Relaxed crystal structures

Ti3MoN4 (Cmmm), relaxed in r2SCAN:
{"group": "Cmmm", "cell": {"a": 8.509, "b": 6.026, "c": 2.998}, "sites": [["Mo", "2a", 0, 0, 0], ["Ti", "2b", 0.5, 0, 0], ["Ti", "4f", 0.25, 0.25, 0.5], ["N", "4g", 0.2556, 0, 0], ["N", "4j", 0, 0.2606, 0.5]]}

Sc4Ti3WN8 (R-3m), relaxed in r2SCAN:
{"group": "R-3m", "cell": {"a": 6.142, "c": 15.168}, "sites": [["W", "3a", 0, 0, 0], ["Ti", "9e", 0.5, 0, 0], ["Sc", "3b", 0, 0, 0.5], ["Sc", "9d", 0.5, 0, 0.5], ["N", "6c", 0, 0, 0.2546], ["N", "18h", 0.4989, 0.5011, 0.2539]]}

Sc4Ti3ReN8 (R-3m), relaxed in r2SCAN:
{"group": "R-3m", "cell": {"a": 6.141, "c": 15.105}, "sites": [["Re", "3a", 0, 0, 0], ["Ti", "9e", 0.5, 0, 0], ["Sc", "3b", 0, 0, 0.5], ["Sc", "9d", 0.5, 0, 0.5], ["N", "6c", 0, 0, 0.2545], ["N", "18h", 0.4966, 0.5034, 0.2535]]}

Sc4Zr3WN8 (R-3m), relaxed in r2SCAN:
{"group": "R-3m", "cell": {"a": 6.339, "c": 15.676}, "sites": [["W", "3a", 0, 0, 0], ["Zr", "9e", 0.5, 0, 0], ["Sc", "3b", 0, 0, 0.5], ["Sc", "9d", 0.5, 0, 0.5], ["N", "6c", 0, 0, 0.2498], ["N", "18h", 0.5012, 0.4988, 0.2497]]}

Mg3Ti4ReN8 (R-3m), relaxed in r2SCAN:
{"group": "R-3m", "cell": {"a": 6.029, "c": 14.632}, "sites": [["Re", "3a", 0, 0, 0], ["Mg", "9e", 0.5, 0, 0], ["Ti", "3b", 0, 0, 0.5], ["Ti", "9d", 0.5, 0, 0.5], ["N", "6c", 0, 0, 0.243], ["N", "18h", 0.5002, 0.4998, 0.2472]]}

Sc4Zr3MoN8 (R-3m), relaxed in r2SCAN:
{"group": "R-3m", "cell": {"a": 6.354, "c": 15.697}, "sites": [["Mo", "3a", 0, 0, 0], ["Zr", "9e", 0.5, 0, 0], ["Sc", "3b", 0, 0, 0.5], ["Sc", "9d", 0.5, 0, 0.5], ["N", "6c", 0, 0, 0.25], ["N", "18h", 0.499, 0.501, 0.2492]]}

Sc3Zr4MoN8 (I4/mmm), relaxed in r2SCAN:
{"group": "I4/mmm", "cell": {"a": 6.398, "c": 9.005}, "sites": [["Mo", "2a", 0, 0, 0], ["Sc", "2b", 0, 0, 0.5], ["Sc", "4c", 0, 0.5, 0], ["Zr", "8f", 0.25, 0.25, 0.25], ["N", "4e", 0, 0, 0.2536], ["N", "8h", 0.2526, 0.2526, 0], ["N", "4d", 0, 0.5, 0.25]]}

Sc3Ti4MoN8 (R-3m), relaxed in r2SCAN:
{"group": "R-3m", "cell": {"a": 6.107, "c": 15.058}, "sites": [["Mo", "3a", 0, 0, 0], ["Sc", "9e", 0.5, 0, 0], ["Ti", "3b", 0, 0, 0.5], ["Ti", "9d", 0.5, 0, 0.5], ["N", "6c", 0, 0, 0.2455], ["N", "18h", 0.4992, 0.5008, 0.245]]}

Sc2ZrMoN4 (P2/c), relaxed in r2SCAN:
{"group": "P2/c", "cell": {"a": 5.51, "b": 6.283, "c": 5.414, "beta": 108.08}, "sites": [["Mo", "2e", 0, 0.0984, 0.25], ["Zr", "2e", 0, 0.6416, 0.25], ["Sc", "2f", 0.5, 0.3715, 0.25], ["Sc", "2f", 0.5, 0.8782, 0.25], ["N", "4g", 0.2604, 0.1275, 0.0102], ["N", "4g", 0.2476, 0.3754, 0.5017]]}

Sc2ZrMoN4 (P-1), relaxed in r2SCAN:
{"group": "P-1", "cell": {"a": 5.552, "b": 6.275, "c": 5.421, "alpha": 90.93, "beta": 109.12, "gamma": 89.23}, "sites": [["Mo", "2i", -0.0005, 0.1097, 0.2111], ["Zr", "2i", -0.0019, 0.6397, 0.2497], ["Sc", "2i", 0.5028, 0.3725, 0.2504], ["Sc", "2i", 0.4996, 0.8798, 0.2514], ["N", "2i", 0.2707, 0.1278, 0.0036], ["N", "2i", 0.7532, 0.122, 0.497], ["N", "2i", 0.2459, 0.3734, 0.4941], ["N", "2i", 0.7492, 0.3775, 0.9956]]}

Sc2ZrMoN4 (Pmmn), relaxed in r2SCAN:
{"group": "Pmmn", "origin": 2, "cell": {"a": 3.082, "b": 10.627, "c": 5.356}, "sites": [["Mo", "2a", 0.25, 0.25, 0.9172], ["Zr", "2b", 0.25, 0.75, 0.5857], ["Sc", "4e", 0.25, 0.5011, 0.2495], ["N", "4e", 0.25, 0.3794, 0.5892], ["N", "4e", 0.25, 0.6241, 0.9225]]}

TiMoN2 (Pmm2), relaxed in OFR2:
{"group": "Pmm2", "cell": {"a": 2.854, "b": 2.761, "c": 4.925}, "sites": [["Mo", "1a", 0, 0, 0], ["Ti", "1c", 0.5, 0, 0.496], ["N", "1b", 0, 0.5, 0.3327], ["N", "1d", 0.5, 0.5, 0.8263]]}

Sc2Ti5MoN8 (C2/m), relaxed in r2SCAN:
{"group": "C2/m", "cell": {"a": 10.549, "b": 6.073, "c": 6.087, "beta": 125.43}, "sites": [["Mo", "2a", 0, 0, 0], ["Ti", "2b", 0, 0.5, 0], ["Ti", "2c", 0, 0, 0.5], ["Ti", "2d", 0, 0.5, 0.5], ["Ti", "4e", 0.25, 0.25, 0], ["Sc", "4f", 0.25, 0.25, 0.5], ["N", "4i", 0.2501, 0, 0.7585], ["N", "4i", 0.744, 0, 0.7534], ["N", "8j", 0.4956, 0.2446, 0.251]]}

Mg2Ti5ReN8 (Immm), relaxed in r2SCAN:
{"group": "Immm", "cell": {"a": 6.051, "b": 5.961, "c": 8.462}, "sites": [["Re", "2a", 0, 0, 0], ["Mg", "2b", 0, 0.5, 0.5], ["Mg", "2c", 0.5, 0.5, 0], ["Ti", "2d", 0.5, 0, 0.5], ["Ti", "8k", 0.25, 0.25, 0.25], ["N", "4i", 0, 0, 0.252], ["N", "4j", 0.5, 0, 0.2524], ["N", "8n", 0.2473, 0.2531, 0]]}

Sc2TiWN4 (Pmmn), relaxed in r2SCAN:
{"group": "Pmmn", "origin": 2, "cell": {"a": 3.014, "b": 10.432, "c": 5.23}, "sites": [["W", "2a", 0.25, 0.25, 0.9137], ["Ti", "2b", 0.25, 0.75, 0.5837], ["Sc", "4e", 0.25, 0.4982, 0.2533], ["N", "4e", 0.25, 0.3742, 0.5861], ["N", "4e", 0.25, 0.6271, 0.9205]]}

Sc4Ti3WN8 (Pmmn), relaxed in r2SCAN:
{"group": "Pmmn", "origin": 2, "cell": {"a": 3.038, "b": 20.576, "c": 5.267}, "sites": [["W", "2a", 0.25, 0.25, 0.9207], ["Ti", "2b", 0.25, 0.75, 0.5835], ["Ti", "4e", 0.25, 0.5002, 0.2506], ["Sc", "4e", 0.25, 0.3762, 0.5816], ["Sc", "4e", 0.25, 0.6229, 0.9153], ["N", "4e", 0.25, 0.4411, 0.9158], ["N", "4e", 0.25, 0.559, 0.5821], ["N", "4e", 0.25, 0.3125, 0.2482], ["N", "4e", 0.25, 0.6882, 0.2469]]}
